Relaxed surfaces of RuSi (Pm-3m)

Miller indices refer to the conventional cell with roughly a = 2.9 Å. A slab's termination, or an adsorbate's site, needn't be the most stable one. Unless it was free, the lattice is the bulk crystal's, which may come from another functional.

A (110) slab (5 Ru and 5 Si atoms), relaxed in RPBE:
10
Lattice="2.9495 0 0 0 4.1712 0 0 0 22.7625" pbc="T T F"
Si 1.475 2.086 7.183
Ru 0 0 7.297
Si 1.475 0 9.263
Ru 0 2.086 9.341
Ru 0 0 11.381
Si 1.475 2.086 11.381
Ru 0 2.086 13.421
Si 1.475 0 13.5
Ru 0 0 15.466
Si 1.475 2.086 15.58

A (110) slab with H added as an adsorbate (1 H, 20 Ru and 20 Si atoms), relaxed in RPBE with the first 24 atoms held:
41
Lattice="5.899 4.1712 0 -5.899 4.1712 0 0 0 22.7625" pbc="T T F"
Si -1.475 2.086 5.933
Si 1.475 2.086 5.933
Si -1.475 6.257 5.933
Si 1.475 6.257 5.933
Ru 0 0 6.047
Ru -2.95 4.171 6.047
Ru 0 4.171 6.047
Ru 2.95 4.171 6.047
Si -4.424 4.171 8.013
Si -1.475 4.171 8.013
Si 1.475 4.171 8.013
Si 4.424 4.171 8.013
Ru -2.95 2.086 8.091
Ru 0 2.086 8.091
Ru 2.95 2.086 8.091
Ru 0 6.257 8.091
Ru 0 0 10.131
Si -1.475 2.086 10.131
Si 1.475 2.086 10.131
Ru -2.95 4.171 10.131
Ru 0 4.171 10.131
Ru 2.95 4.171 10.131
Si -1.475 6.257 10.131
Si 1.475 6.257 10.131
Ru -2.95 2.122 12.171
Ru 0 2.086 12.174
Ru -2.95 6.221 12.17
Ru 0 6.257 12.174
Si -4.455 4.171 12.256
Si -1.444 4.171 12.256
Si 1.484 4.172 12.251
Si 4.415 4.172 12.251
Ru 0.021 4.172 14.219
Ru 2.95 4.172 14.194
Ru 5.878 4.172 14.219
Si -1.498 2.091 14.341
Si 1.499 2.082 14.341
Ru -2.95 4.173 14.274
Si -1.499 6.253 14.341
Si 1.498 6.262 14.341
H -2.95 4.176 15.909

A (110) slab with H added as an adsorbate (1 H, 20 Ru and 20 Si atoms), relaxed in RPBE with the first 24 atoms held:
41
Lattice="5.899 4.1712 0 -5.899 4.1712 0 0 0 22.7625" pbc="T T F"
Si -1.475 2.086 5.933
Si 1.475 2.086 5.933
Si -1.475 6.257 5.933
Si 1.475 6.257 5.933
Ru 0 0 6.047
Ru -2.95 4.171 6.047
Ru 0 4.171 6.047
Ru 2.95 4.171 6.047
Si -4.424 4.171 8.013
Si -1.475 4.171 8.013
Si 1.475 4.171 8.013
Si 4.424 4.171 8.013
Ru -2.95 2.086 8.091
Ru 0 2.086 8.091
Ru 2.95 2.086 8.091
Ru 0 6.257 8.091
Ru 0 0 10.131
Si -1.475 2.086 10.131
Si 1.475 2.086 10.131
Ru -2.95 4.171 10.131
Ru 0 4.171 10.131
Ru 2.95 4.171 10.131
Si -1.475 6.257 10.131
Si 1.475 6.257 10.131
Ru -2.944 2.094 12.173
Ru 0 2.077 12.185
Si -1.47 4.173 12.241
Si 1.475 4.184 12.239
Si 4.419 4.173 12.241
Ru -2.949 6.248 12.185
Ru -0.006 6.265 12.173
Si -4.424 4.163 12.251
Ru -5.869 4.158 14.243
Ru -2.98 4.158 14.243
Ru -0.019 4.18 14.207
Ru 2.969 4.18 14.207
Si 1.475 2.166 14.27
Si 1.475 6.231 14.294
Si -1.471 2.093 14.368
Si -1.479 6.264 14.368
H -4.424 4.789 15.325
